Relaxed structures from a DFT study of BH3 adsorbed on TiN(111), with a full layer of NH in the places of the next N

They can include metastable forms and reference structures, such as a clean host or a free molecule. Learned potentials proposed many of the starting structures, and made any amorphous part.

A slab (H12N48O12Ti48), relaxed in r2SCAN+rVV10 with the first 48 atoms held:
120
Lattice="10.3475 0 0 -5.1737 8.9612 0 0 0 27" pbc="T T F"
O 1.725 0 5
O 6.898 0 5
O -0.862 1.494 5
O 4.311 1.494 5
O 1.725 2.987 5
O 6.898 2.987 5
O -0.862 4.481 5
O 4.311 4.481 5
O -3.449 5.974 5
O 1.725 5.974 5
O -0.862 7.468 5
O 4.311 7.468 5
Ti 3.449 0 5.95
Ti 8.623 0 5.95
Ti 0.862 1.494 5.95
Ti 6.036 1.494 5.95
Ti -1.725 2.987 5.95
Ti 3.449 2.987 5.95
Ti 0.862 4.481 5.95
Ti 6.036 4.481 5.95
Ti -1.725 5.974 5.95
Ti 3.449 5.974 5.95
Ti -4.311 7.468 5.95
Ti 0.862 7.468 5.95
N 0 0 7.17
N 5.174 0 7.17
N 2.587 1.494 7.17
N 7.761 1.494 7.17
N 0 2.987 7.17
N 5.174 2.987 7.17
N -2.587 4.481 7.17
N 2.587 4.481 7.17
N 0 5.974 7.17
N 5.174 5.974 7.17
N -2.587 7.468 7.17
N 2.587 7.468 7.17
Ti 1.725 0 8.389
Ti 6.898 0 8.389
Ti -0.862 1.494 8.389
Ti 4.311 1.494 8.389
Ti 1.725 2.987 8.389
Ti 6.898 2.987 8.389
Ti -0.862 4.481 8.389
Ti 4.311 4.481 8.389
Ti -3.449 5.974 8.389
Ti 1.725 5.974 8.389
Ti -0.862 7.468 8.389
Ti 4.311 7.468 8.389
N 3.443 0.002 9.612
N 8.622 0 9.613
N 0.863 1.493 9.612
N 6.03 1.499 9.606
N -1.721 2.981 9.61
N 3.446 2.991 9.611
N 0.861 4.476 9.612
N 6.038 4.482 9.61
N -1.721 5.973 9.611
N 3.453 5.98 9.613
N -4.304 7.467 9.613
N 0.862 7.468 9.611
Ti 5.171 0.008 10.827
Ti 2.587 1.505 10.83
Ti 7.742 1.493 10.828
Ti -0.002 2.981 10.846
Ti 5.169 2.997 10.844
Ti -2.575 4.466 10.814
Ti 2.589 4.498 10.83
Ti 0.008 5.972 10.847
Ti 5.182 5.976 10.84
Ti -2.569 7.46 10.841
Ti 2.579 7.466 10.831
Ti -5.169 8.951 10.833
N 6.91 0.002 12.05
N 4.312 1.492 12.05
N 6.901 2.994 12.047
N 4.312 4.475 12.046
N -3.453 5.987 12.048
N 1.721 0 12.053
N 9.482 1.491 12.05
N 1.714 2.974 12.057
N -0.865 4.487 12.053
N 1.73 5.978 12.06
N -0.853 7.476 12.051
N 4.307 7.461 12.053
Ti 0.819 7.497 13.226
Ti 3.453 0.008 13.279
Ti 8.675 0.076 13.267
Ti 6.034 1.505 13.281
Ti -1.732 3.015 13.28
Ti 3.448 2.986 13.279
Ti 0.865 4.491 13.289
Ti 6.04 4.49 13.273
Ti 3.471 5.931 13.251
Ti -1.725 5.981 13.276
Ti 0.838 1.459 13.371
Ti 5.997 7.53 13.376
N 7.75 1.505 14.35
N 5.174 2.991 14.349
N 5.142 8.959 14.289
N 5.175 0.005 14.353
N 2.592 1.497 14.363
N -0.004 3.005 14.36
N -2.584 4.49 14.359
N 2.59 4.471 14.353
N 0.019 5.994 14.358
N 5.18 5.96 14.356
N -2.579 7.467 14.355
N 2.636 7.38 14.568
H 1.945 6.997 15.208
H 3.324 7.83 15.176
H 2.596 1.47 15.377
H 7.781 1.49 15.364
H -0.031 2.975 15.374
H 5.175 2.985 15.364
H 2.601 4.461 15.367
H 7.729 4.489 15.373
H 5.143 5.944 15.369
H -0.108 5.961 15.366
H -2.597 7.481 15.37
H 0.005 8.952 15.367

A slab (BH15N48O12Ti48), relaxed in rev-vdW-DF2 with the first 48 atoms held:
124
Lattice="10.362 0 0 -5.181 8.9737 0 0 0 27.0378" pbc="T T F"
O 1.727 0 5.007
O 6.908 0 5.007
O -0.863 1.496 5.007
O 4.317 1.496 5.007
O 1.727 2.991 5.007
O 6.908 2.991 5.007
O -0.863 4.487 5.007
O 4.317 4.487 5.007
O -3.454 5.982 5.007
O 1.727 5.982 5.007
O -0.863 7.479 5.007
O 4.317 7.479 5.007
Ti 3.454 0 5.958
Ti 8.635 0 5.958
Ti 0.863 1.496 5.958
Ti 6.045 1.496 5.958
Ti -1.727 2.991 5.958
Ti 3.454 2.991 5.958
Ti 0.863 4.487 5.958
Ti 6.045 4.487 5.958
Ti -1.727 5.982 5.958
Ti 3.454 5.982 5.958
Ti -4.317 7.479 5.958
Ti 0.863 7.479 5.958
N 0 0 7.18
N 5.181 0 7.18
N 2.591 1.496 7.18
N 7.772 1.496 7.18
N 0 2.991 7.18
N 5.181 2.991 7.18
N -2.591 4.487 7.18
N 2.591 4.487 7.18
N 0 5.982 7.18
N 5.181 5.982 7.18
N -2.591 7.479 7.18
N 2.591 7.479 7.18
Ti 1.727 0 8.401
Ti 6.908 0 8.401
Ti -0.863 1.496 8.401
Ti 4.317 1.496 8.401
Ti 1.727 2.991 8.401
Ti 6.908 2.991 8.401
Ti -0.863 4.487 8.401
Ti 4.317 4.487 8.401
Ti -3.454 5.982 8.401
Ti 1.727 5.982 8.401
Ti -0.863 7.479 8.401
Ti 4.317 7.479 8.401
N 3.454 0.002 9.623
N 8.633 0 9.622
N 0.864 1.496 9.622
N 6.041 1.501 9.623
N 3.453 2.995 9.625
N 8.634 2.99 9.624
N 0.862 4.484 9.625
N 6.046 4.488 9.625
N -1.724 5.982 9.624
N 3.455 5.984 9.626
N -4.31 7.476 9.623
N 0.864 7.479 9.625
Ti 5.184 0.01 10.848
Ti 2.591 1.5 10.839
Ti 7.76 1.493 10.847
Ti -2.585 4.484 10.843
Ti 2.589 7.479 10.847
Ti 5.181 8.967 10.839
Ti -0.003 2.986 10.851
Ti 5.177 3.002 10.86
Ti 2.587 4.496 10.857
Ti 0.008 5.977 10.857
Ti 5.184 5.986 10.851
Ti -2.572 7.477 10.852
N 1.725 0.002 12.055
N 6.913 0.003 12.069
N 4.318 1.497 12.07
N 9.493 1.491 12.058
N 1.722 2.988 12.069
N 6.91 2.995 12.07
N -0.863 4.492 12.074
N 4.319 4.481 12.07
N -3.454 5.99 12.067
N 1.732 5.985 12.079
N -0.853 7.483 12.07
N 4.31 7.476 12.066
Ti 0.82 7.499 13.242
Ti 3.452 0.011 13.304
Ti 8.67 0.051 13.271
Ti 0.854 1.482 13.304
Ti 6.056 1.502 13.316
Ti -1.728 3.01 13.304
Ti 3.451 2.982 13.312
Ti 0.858 4.49 13.323
Ti 6.046 4.498 13.308
Ti 3.476 5.941 13.283
Ti -1.737 5.999 13.311
Ti -4.337 7.511 13.308
N 5.187 -0.001 14.377
N 10.347 0.006 14.387
N 2.584 1.49 14.376
N 7.778 1.501 14.373
N -0.003 2.993 14.373
N 5.182 2.993 14.38
N -2.59 4.499 14.385
N 2.59 4.476 14.383
N 0.018 6.004 14.386
N 5.188 5.984 14.37
N -2.595 7.487 14.371
N 2.676 7.425 14.576
H 1.898 7.139 15.19
H 3.387 7.74 15.274
H 2.454 1.399 15.391
H 7.918 1.429 15.388
H -0.021 2.816 15.386
H 5.181 2.985 15.404
H 2.6 4.478 15.407
H 7.763 4.478 15.409
H -0.105 5.973 15.403
H 5.178 6.091 15.391
H -2.736 7.575 15.385
H -0.028 8.964 15.4
B 0.004 0.021 15.947
H -0.559 1.033 16.39
H 4.579 7.996 16.396
H -4.022 8.944 16.392

A slab (BH15N48O12Ti48), relaxed in vdW-DF2 with the first 48 atoms held:
124
Lattice="10.6041 0 0 -5.3021 9.1834 0 0 0 27.6696" pbc="T T F"
O 1.768 0 5.124
O 7.069 0 5.124
O -0.883 1.531 5.124
O 4.418 1.531 5.124
O 1.768 3.061 5.124
O 7.069 3.061 5.124
O -0.883 4.592 5.124
O 4.418 4.592 5.124
O -3.535 6.122 5.124
O 1.768 6.122 5.124
O -0.883 7.653 5.124
O 4.418 7.653 5.124
Ti 3.534 0 6.098
Ti 8.837 0 6.098
Ti 0.883 1.531 6.098
Ti 6.186 1.531 6.098
Ti -1.768 3.061 6.098
Ti 3.534 3.061 6.098
Ti 0.883 4.592 6.098
Ti 6.186 4.592 6.098
Ti -1.768 6.122 6.098
Ti 3.534 6.122 6.098
Ti -4.418 7.653 6.098
Ti 0.883 7.653 6.098
N 0 0 7.348
N 5.302 0 7.348
N 2.651 1.531 7.348
N 7.953 1.531 7.348
N 0 3.061 7.348
N 5.302 3.061 7.348
N -2.651 4.592 7.348
N 2.651 4.592 7.348
N 0 6.122 7.348
N 5.302 6.122 7.348
N -2.651 7.653 7.348
N 2.651 7.653 7.348
Ti 1.768 0 8.597
Ti 7.069 0 8.597
Ti -0.883 1.531 8.597
Ti 4.418 1.531 8.597
Ti 1.768 3.061 8.597
Ti 7.069 3.061 8.597
Ti -0.883 4.592 8.597
Ti 4.418 4.592 8.597
Ti -3.535 6.122 8.597
Ti 1.768 6.122 8.597
Ti -0.883 7.653 8.597
Ti 4.418 7.653 8.597
N 3.534 0.002 9.847
N 0.884 1.529 9.846
N 6.182 1.537 9.846
N 3.533 3.065 9.849
N 8.836 3.057 9.848
N 0.883 4.586 9.849
N 6.187 4.593 9.849
N -1.764 6.12 9.848
N -4.41 7.651 9.848
N 0.885 7.653 9.849
N 3.534 9.182 9.847
N 3.537 6.124 9.851
Ti 5.305 0.014 11.095
Ti 2.651 1.536 11.09
Ti 7.938 1.523 11.102
Ti -0.003 3.051 11.108
Ti 5.297 3.073 11.114
Ti -2.642 4.584 11.089
Ti 2.649 4.605 11.108
Ti 0.01 6.111 11.106
Ti 5.31 6.126 11.107
Ti -2.627 7.648 11.109
Ti 2.651 7.652 11.097
Ti 5.305 9.173 11.097
N 1.763 0.001 12.339
N 7.076 0 12.35
N 4.419 1.53 12.348
N 9.714 1.523 12.342
N 1.763 3.056 12.346
N 7.071 3.063 12.347
N 4.418 4.588 12.348
N -3.534 6.127 12.343
N -0.873 7.657 12.345
N -0.884 4.595 12.351
N 1.773 6.126 12.358
N 4.411 7.65 12.352
Ti 0.82 7.677 13.531
Ti 3.529 0.015 13.62
Ti 8.88 0.063 13.587
Ti 0.872 1.514 13.636
Ti 6.193 1.536 13.635
Ti -1.771 3.08 13.618
Ti 3.531 3.054 13.622
Ti 0.877 4.598 13.637
Ti 6.188 4.603 13.618
Ti -1.781 6.132 13.625
Ti 3.558 6.076 13.6
Ti -4.444 7.698 13.647
N 5.304 0.001 14.688
N 10.595 0.005 14.704
N 2.646 1.528 14.69
N 7.954 1.536 14.686
N -0.003 3.065 14.686
N 5.302 3.063 14.691
N -2.651 4.601 14.699
N 2.648 4.577 14.695
N 0.012 6.14 14.693
N 5.314 6.12 14.683
N -2.654 7.659 14.684
N 2.744 7.581 14.923
H 1.964 7.314 15.528
H 3.442 7.884 15.618
H 2.558 1.462 15.705
H 8.057 1.48 15.7
H -0.019 2.938 15.699
H 5.3 3.061 15.711
H 2.656 4.58 15.715
H 7.948 4.585 15.718
H -0.075 6.127 15.709
H 5.304 6.188 15.702
H -2.744 7.722 15.699
H -0.014 9.162 15.708
B 0.019 0.031 16.315
H 1.172 0.004 16.717
H -0.549 1.035 16.722
H 4.734 8.22 16.744

A slab (BH15N48O12Ti48), relaxed in RPBE with the first 48 atoms held:
124
Lattice="10.4686 0 0 -5.2343 9.066 0 0 0 27.3159" pbc="T T F"
O 1.745 0 5.059
O 6.979 0 5.059
O -0.872 1.512 5.059
O 4.361 1.512 5.059
O 1.745 3.022 5.059
O 6.979 3.022 5.059
O -0.872 4.533 5.059
O 4.361 4.533 5.059
O -3.489 6.044 5.059
O 1.745 6.044 5.059
O -0.872 7.555 5.059
O 4.361 7.555 5.059
Ti 3.489 0 6.02
Ti 8.724 0 6.02
Ti 0.872 1.512 6.02
Ti 6.107 1.512 6.02
Ti -1.745 3.022 6.02
Ti 3.489 3.022 6.02
Ti 0.872 4.533 6.02
Ti 6.107 4.533 6.02
Ti -1.745 6.044 6.02
Ti 3.489 6.044 6.02
Ti -4.361 7.555 6.02
Ti 0.872 7.555 6.02
N 0 0 7.254
N 5.234 0 7.254
N 2.617 1.512 7.254
N 7.852 1.512 7.254
N 0 3.022 7.254
N 5.234 3.022 7.254
N -2.617 4.533 7.254
N 2.617 4.533 7.254
N 0 6.044 7.254
N 5.234 6.044 7.254
N -2.617 7.555 7.254
N 2.617 7.555 7.254
Ti 1.745 0 8.487
Ti 6.979 0 8.487
Ti -0.872 1.512 8.487
Ti 4.361 1.512 8.487
Ti 1.745 3.022 8.487
Ti 6.979 3.022 8.487
Ti -0.872 4.533 8.487
Ti 4.361 4.533 8.487
Ti -3.489 6.044 8.487
Ti 1.745 6.044 8.487
Ti -0.872 7.555 8.487
Ti 4.361 7.555 8.487
N 3.489 0.002 9.722
N 8.723 -0.001 9.723
N 0.873 1.51 9.722
N 6.103 1.517 9.722
N 3.487 3.026 9.725
N 8.723 3.02 9.724
N 0.871 4.529 9.724
N 6.108 4.535 9.724
N -1.742 6.043 9.723
N 3.491 6.046 9.726
N -4.354 7.554 9.724
N 0.873 7.556 9.724
Ti 5.237 0.012 10.958
Ti 2.616 1.516 10.953
Ti 7.839 1.506 10.962
Ti -0.003 3.014 10.966
Ti 5.23 3.034 10.972
Ti -2.61 4.528 10.953
Ti 2.614 4.545 10.969
Ti 0.009 6.037 10.967
Ti 5.24 6.049 10.966
Ti -2.596 7.553 10.967
Ti 2.616 7.556 10.96
Ti 5.236 9.058 10.958
N 1.74 0.003 12.185
N 6.986 0.003 12.194
N 4.362 1.512 12.192
N 9.591 1.505 12.188
N 1.739 3.018 12.193
N 6.981 3.026 12.192
N -0.872 4.538 12.195
N 4.363 4.529 12.193
N 1.75 6.048 12.202
N -3.49 6.052 12.191
N -0.862 7.561 12.191
N 4.356 7.554 12.197
Ti 3.486 0.013 13.44
Ti 8.764 0.058 13.416
Ti -1.746 3.043 13.439
Ti 3.487 3.014 13.447
Ti 6.109 4.545 13.442
Ti 3.513 6.001 13.425
Ti -1.756 6.058 13.447
Ti 0.817 7.578 13.367
Ti 0.862 1.496 13.458
Ti 6.117 1.517 13.452
Ti 0.867 4.539 13.458
Ti -4.384 7.595 13.463
N 5.239 0 14.515
N 10.454 0.007 14.548
N 2.616 1.508 14.518
N 7.852 1.519 14.512
N -0.004 3.031 14.514
N 5.236 3.023 14.519
N -2.616 4.545 14.525
N 2.616 4.52 14.522
N 5.245 6.039 14.511
N 0.017 6.066 14.523
N -2.617 7.561 14.512
N 2.713 7.49 14.738
H 1.93 7.212 15.341
H 3.414 7.808 15.438
H 2.514 1.434 15.533
H 7.973 1.457 15.526
H -0.023 2.881 15.526
H 5.235 3.018 15.54
H 2.623 4.523 15.543
H 7.844 4.526 15.545
H -0.091 6.043 15.539
H 5.233 6.124 15.53
H -2.732 7.636 15.526
H -0.02 9.051 15.535
B -0.006 0.019 16.134
H -0.551 1.037 16.575
H 4.603 8.098 16.577
H -4.09 9.013 16.581
